Relaxed structures from a DFT study of the reaction AsH* → As* + H* (decomposition of an adsorbed fragment; the group's H moves to a surface Si atom that is three or more bonds from its site) bridging neighbouring atoms of two dimers in one row (Si and Si) on otherwise clean Si(001)-2×1

They can include metastable forms and reference structures, such as a clean host or a free molecule. Learned potentials proposed many of the starting structures, and made any amorphous part.

A slab (AsH33Si112), relaxed in r2SCAN+rVV10 with the first 64 atoms held:
146
Lattice="15.3748 0 0 0 15.3748 0 0 0 22.5" pbc="T T F"
H 1.922 0.789 6
H 5.766 0.789 6
H 9.609 0.789 6
H 13.453 0.789 6
H 1.922 3.055 6
H 5.766 3.055 6
H 9.609 3.055 6
H 13.453 3.055 6
H 1.922 4.633 6
H 5.766 4.633 6
H 9.609 4.633 6
H 13.453 4.633 6
H 1.922 6.899 6
H 5.766 6.899 6
H 9.609 6.899 6
H 13.453 6.899 6
H 1.922 8.476 6
H 5.766 8.476 6
H 9.609 8.476 6
H 13.453 8.476 6
H 1.922 10.742 6
H 5.766 10.742 6
H 9.609 10.742 6
H 13.453 10.742 6
H 1.922 12.32 6
H 5.766 12.32 6
H 9.609 12.32 6
H 13.453 12.32 6
H 1.922 14.586 6
H 5.766 14.586 6
H 9.609 14.586 6
H 13.453 14.586 6
Si 1.922 1.922 6.968
Si 5.766 1.922 6.968
Si 9.609 1.922 6.968
Si 13.453 1.922 6.968
Si 1.922 5.766 6.968
Si 5.766 5.766 6.968
Si 9.609 5.766 6.968
Si 13.453 5.766 6.968
Si 1.922 9.609 6.968
Si 5.766 9.609 6.968
Si 9.609 9.609 6.968
Si 13.453 9.609 6.968
Si 1.922 13.453 6.968
Si 5.766 13.453 6.968
Si 9.609 13.453 6.968
Si 13.453 13.453 6.968
Si 0 1.922 8.327
Si 3.844 1.922 8.327
Si 7.687 1.922 8.327
Si 11.531 1.922 8.327
Si 0 5.766 8.327
Si 3.844 5.766 8.327
Si 7.687 5.766 8.327
Si 11.531 5.766 8.327
Si 0 9.609 8.327
Si 3.844 9.609 8.327
Si 7.687 9.609 8.327
Si 11.531 9.609 8.327
Si 0 13.453 8.327
Si 3.844 13.453 8.327
Si 7.687 13.453 8.327
Si 11.531 13.453 8.327
Si 15.322 0.001 9.677
Si 3.897 3.843 9.685
Si 15.369 3.84 9.682
Si 7.662 3.853 9.696
Si 11.587 3.852 9.699
Si 3.828 7.677 9.665
Si 7.624 7.69 9.68
Si 11.556 7.689 9.691
Si 15.322 7.684 9.674
Si 3.876 11.54 9.66
Si 7.671 11.527 9.689
Si 11.604 11.528 9.686
Si 15.372 11.535 9.676
Si 3.872 15.37 9.688
Si 7.628 15.372 9.689
Si 11.545 15.373 9.7
Si 1.902 15.371 10.936
Si 9.571 -0.001 10.969
Si 1.949 3.849 10.959
Si 9.627 3.868 10.976
Si 1.884 7.681 10.955
Si 9.58 7.714 10.952
Si 1.948 11.522 10.954
Si 9.648 11.558 10.955
Si 13.44 0.001 11.137
Si 5.784 3.837 11.149
Si 13.493 3.833 11.135
Si 5.708 7.653 11.088
Si 13.445 7.681 11.132
Si 13.504 11.543 11.126
Si 5.755 11.556 11.087
Si 5.752 15.353 11.157
Si 1.926 1.912 12.262
Si 9.597 1.936 12.292
Si 1.934 5.762 12.284
Si 9.592 5.826 12.32
Si 1.943 9.605 12.274
Si 9.716 9.63 12.291
Si 1.932 13.455 12.263
Si 9.598 13.452 12.317
Si 5.6 9.606 12.396
Si 5.689 5.768 12.548
Si 13.52 5.753 12.534
Si 13.556 9.614 12.509
Si 13.491 13.46 12.542
Si 5.753 1.907 12.553
Si 13.479 1.917 12.555
Si 5.773 13.42 12.572
Si 7.645 9.586 13.502
Si 0.132 1.813 13.809
Si 7.769 1.771 13.824
Si 3.733 2.019 13.805
Si 11.435 2.002 13.791
Si 11.497 5.636 13.784
Si 3.688 5.728 13.823
Si 7.707 5.813 13.82
Si 0.137 5.889 13.832
Si 0.155 9.482 13.821
Si 3.699 9.636 13.815
Si 11.573 9.769 13.781
Si 3.74 13.33 13.804
Si 11.467 13.349 13.787
Si 0.136 13.553 13.808
Si 7.804 13.408 13.861
Si 1.016 3.853 14.528
Si 10.838 7.718 14.517
Si 1.031 11.516 14.521
Si 10.546 15.346 14.536
Si 2.865 15.361 14.54
Si 8.659 3.798 14.569
Si 8.515 7.798 14.833
Si 8.711 11.389 14.809
Si 3.097 7.685 15.006
Si 10.897 3.833 15.214
Si 3.235 3.854 15.229
Si 3.25 11.502 15.233
Si 8.329 15.305 15.239
Si 0.665 7.689 15.306
Si 11.036 11.536 15.273
Si 0.642 15.369 15.266
As 7.453 9.652 15.9
H 3.755 7.696 16.348

A slab (AsH36Si112, net moment 1 μB), relaxed in r2SCAN+rVV10 with the first 64 atoms held:
149
Lattice="15.3748 0 0 0 15.3748 0 0 0 22.5" pbc="T T F"
H 1.922 0.789 6
H 5.766 0.789 6
H 9.609 0.789 6
H 13.453 0.789 6
H 1.922 3.055 6
H 5.766 3.055 6
H 9.609 3.055 6
H 13.453 3.055 6
H 1.922 4.633 6
H 5.766 4.633 6
H 9.609 4.633 6
H 13.453 4.633 6
H 1.922 6.899 6
H 5.766 6.899 6
H 9.609 6.899 6
H 13.453 6.899 6
H 1.922 8.476 6
H 5.766 8.476 6
H 9.609 8.476 6
H 13.453 8.476 6
H 1.922 10.742 6
H 5.766 10.742 6
H 9.609 10.742 6
H 13.453 10.742 6
H 1.922 12.32 6
H 5.766 12.32 6
H 9.609 12.32 6
H 13.453 12.32 6
H 1.922 14.586 6
H 5.766 14.586 6
H 9.609 14.586 6
H 13.453 14.586 6
Si 1.922 1.922 6.968
Si 5.766 1.922 6.968
Si 9.609 1.922 6.968
Si 13.453 1.922 6.968
Si 1.922 5.766 6.968
Si 5.766 5.766 6.968
Si 9.609 5.766 6.968
Si 13.453 5.766 6.968
Si 1.922 9.609 6.968
Si 5.766 9.609 6.968
Si 9.609 9.609 6.968
Si 13.453 9.609 6.968
Si 1.922 13.453 6.968
Si 5.766 13.453 6.968
Si 9.609 13.453 6.968
Si 13.453 13.453 6.968
Si 0 1.922 8.327
Si 3.844 1.922 8.327
Si 7.687 1.922 8.327
Si 11.531 1.922 8.327
Si 0 5.766 8.327
Si 3.844 5.766 8.327
Si 7.687 5.766 8.327
Si 11.531 5.766 8.327
Si 0 9.609 8.327
Si 3.844 9.609 8.327
Si 7.687 9.609 8.327
Si 11.531 9.609 8.327
Si 0 13.453 8.327
Si 3.844 13.453 8.327
Si 7.687 13.453 8.327
Si 11.531 13.453 8.327
Si 15.319 0.003 9.68
Si 3.9 3.846 9.691
Si 7.671 3.846 9.695
Si 11.563 3.848 9.704
Si 15.352 3.841 9.689
Si 3.858 7.678 9.658
Si 7.646 7.69 9.679
Si 11.563 7.688 9.679
Si 15.33 7.684 9.666
Si 3.874 11.54 9.663
Si 7.662 11.53 9.675
Si 11.58 11.53 9.683
Si 15.36 11.535 9.677
Si 3.872 15.373 9.696
Si 7.646 15.372 9.701
Si 11.539 15.37 9.703
Si 1.896 0.003 10.945
Si 1.906 7.683 10.924
Si 1.942 3.845 10.956
Si 9.61 3.853 11.001
Si 9.603 7.675 10.951
Si 1.939 11.532 10.954
Si 9.618 11.538 10.952
Si 9.585 15.364 11.006
Si 13.437 0.015 11.136
Si 5.794 3.842 11.149
Si 13.469 3.831 11.141
Si 5.733 7.656 11.088
Si 13.455 7.67 11.114
Si 13.483 11.548 11.117
Si 5.759 11.569 11.085
Si 5.758 0 11.161
Si 1.971 9.595 12.247
Si 9.733 9.605 12.242
Si 1.926 1.92 12.283
Si 9.608 1.922 12.33
Si 1.953 5.777 12.257
Si 9.617 5.794 12.316
Si 9.597 13.418 12.318
Si 1.932 13.458 12.277
Si 5.658 9.615 12.392
Si 13.444 5.758 12.532
Si 13.518 9.609 12.478
Si 13.488 13.466 12.529
Si 5.781 1.927 12.568
Si 13.447 1.919 12.571
Si 5.748 5.774 12.55
Si 5.779 13.439 12.564
Si 7.706 9.606 13.504
Si 0.142 9.573 13.746
Si 11.531 9.602 13.743
Si 0.108 1.807 13.818
Si 7.796 1.836 13.838
Si 3.75 2.024 13.809
Si 11.425 2.019 13.839
Si 3.721 5.711 13.793
Si 11.43 5.694 13.8
Si 0.112 5.805 13.752
Si 7.763 5.836 13.833
Si 3.736 9.665 13.788
Si 3.75 13.357 13.804
Si 11.465 13.443 13.763
Si 0.12 13.579 13.819
Si 7.795 13.469 13.859
Si 1.036 3.813 14.539
Si 1.056 11.572 14.526
Si 2.871 0.004 14.557
Si 10.566 0.019 14.648
Si 8.676 3.841 14.642
Si 8.541 11.429 14.826
Si 8.583 7.818 14.86
Si 0.805 7.688 14.998
Si 3.209 7.69 14.967
Si 10.956 7.683 14.951
Si 10.913 11.505 14.959
Si 3.249 3.864 15.228
Si 10.929 3.873 15.244
Si 3.271 11.515 15.224
Si 8.314 15.346 15.246
Si 0.642 0.006 15.28
As 7.403 9.613 15.912
H 0.234 7.701 16.375
H 3.715 7.699 16.372
H 11.393 7.739 16.377
H 11.354 11.484 16.382

A slab (AsH33Si112), relaxed in r2SCAN+rVV10 with the first 64 atoms held:
146
Lattice="15.3748 0 0 0 15.3748 0 0 0 22.5" pbc="T T F"
H 1.922 0.789 6
H 5.766 0.789 6
H 9.609 0.789 6
H 13.453 0.789 6
H 1.922 3.055 6
H 5.766 3.055 6
H 9.609 3.055 6
H 13.453 3.055 6
H 1.922 4.633 6
H 5.766 4.633 6
H 9.609 4.633 6
H 13.453 4.633 6
H 1.922 6.899 6
H 5.766 6.899 6
H 9.609 6.899 6
H 13.453 6.899 6
H 1.922 8.476 6
H 5.766 8.476 6
H 9.609 8.476 6
H 13.453 8.476 6
H 1.922 10.742 6
H 5.766 10.742 6
H 9.609 10.742 6
H 13.453 10.742 6
H 1.922 12.32 6
H 5.766 12.32 6
H 9.609 12.32 6
H 13.453 12.32 6
H 1.922 14.586 6
H 5.766 14.586 6
H 9.609 14.586 6
H 13.453 14.586 6
Si 1.922 1.922 6.968
Si 5.766 1.922 6.968
Si 9.609 1.922 6.968
Si 13.453 1.922 6.968
Si 1.922 5.766 6.968
Si 5.766 5.766 6.968
Si 9.609 5.766 6.968
Si 13.453 5.766 6.968
Si 1.922 9.609 6.968
Si 5.766 9.609 6.968
Si 9.609 9.609 6.968
Si 13.453 9.609 6.968
Si 1.922 13.453 6.968
Si 5.766 13.453 6.968
Si 9.609 13.453 6.968
Si 13.453 13.453 6.968
Si 0 1.922 8.327
Si 3.844 1.922 8.327
Si 7.687 1.922 8.327
Si 11.531 1.922 8.327
Si 0 5.766 8.327
Si 3.844 5.766 8.327
Si 7.687 5.766 8.327
Si 11.531 5.766 8.327
Si 0 9.609 8.327
Si 3.844 9.609 8.327
Si 7.687 9.609 8.327
Si 11.531 9.609 8.327
Si 0 13.453 8.327
Si 3.844 13.453 8.327
Si 7.687 13.453 8.327
Si 11.531 13.453 8.327
Si 15.316 0.001 9.68
Si 3.903 3.845 9.69
Si 7.668 3.846 9.688
Si 11.572 3.848 9.696
Si 15.359 3.842 9.685
Si 3.849 7.677 9.663
Si 7.645 7.689 9.683
Si 11.552 7.687 9.686
Si 15.319 7.685 9.675
Si 3.88 11.541 9.664
Si 7.675 11.532 9.68
Si 11.588 11.532 9.684
Si 15.361 11.534 9.68
Si 3.874 15.37 9.696
Si 7.634 15.372 9.691
Si 11.54 15.371 9.699
Si 1.896 7.684 10.935
Si 1.896 15.373 10.94
Si 1.946 3.844 10.955
Si 9.615 3.861 10.979
Si 9.596 7.703 10.969
Si 1.944 11.53 10.953
Si 9.635 11.546 10.957
Si 9.573 15.358 10.978
Si 13.434 0.001 11.139
Si 5.798 3.837 11.149
Si 13.478 3.83 11.131
Si 5.729 7.655 11.088
Si 13.441 7.685 11.128
Si 13.487 11.548 11.124
Si 5.766 11.566 11.084
Si 5.759 15.356 11.164
Si 1.929 1.915 12.273
Si 9.604 1.923 12.283
Si 1.959 5.774 12.268
Si 9.618 5.798 12.317
Si 1.969 9.597 12.261
Si 9.743 9.63 12.283
Si 9.599 13.438 12.324
Si 1.932 13.456 12.276
Si 5.662 9.616 12.39
Si 5.752 5.769 12.55
Si 13.45 5.753 12.523
Si 13.477 9.62 12.507
Si 13.466 13.46 12.546
Si 5.779 1.913 12.562
Si 13.459 1.918 12.555
Si 5.799 13.424 12.583
Si 7.703 9.615 13.506
Si 0.114 1.801 13.812
Si 7.8 1.788 13.831
Si 3.748 2.015 13.805
Si 11.424 2.002 13.799
Si 3.731 5.701 13.8
Si 11.444 5.683 13.8
Si 0.102 5.798 13.762
Si 7.763 5.844 13.845
Si 0.116 9.581 13.752
Si 3.745 9.669 13.79
Si 11.511 9.731 13.813
Si 3.756 13.343 13.805
Si 11.455 13.328 13.807
Si 0.115 13.571 13.812
Si 7.824 13.418 13.889
Si 1.041 3.809 14.536
Si 1.054 11.567 14.532
Si 10.553 15.34 14.537
Si 2.865 15.365 14.547
Si 8.709 3.817 14.569
Si 8.615 7.827 14.85
Si 8.738 11.405 14.843
Si 0.828 7.692 14.939
Si 10.958 7.712 14.855
Si 3.228 7.689 14.966
Si 10.929 3.84 15.217
Si 3.255 3.852 15.233
Si 3.271 11.511 15.234
Si 11.059 11.525 15.307
Si 8.341 15.323 15.25
Si 0.639 15.372 15.274
As 7.463 9.642 15.888
H 3.72 7.697 16.374
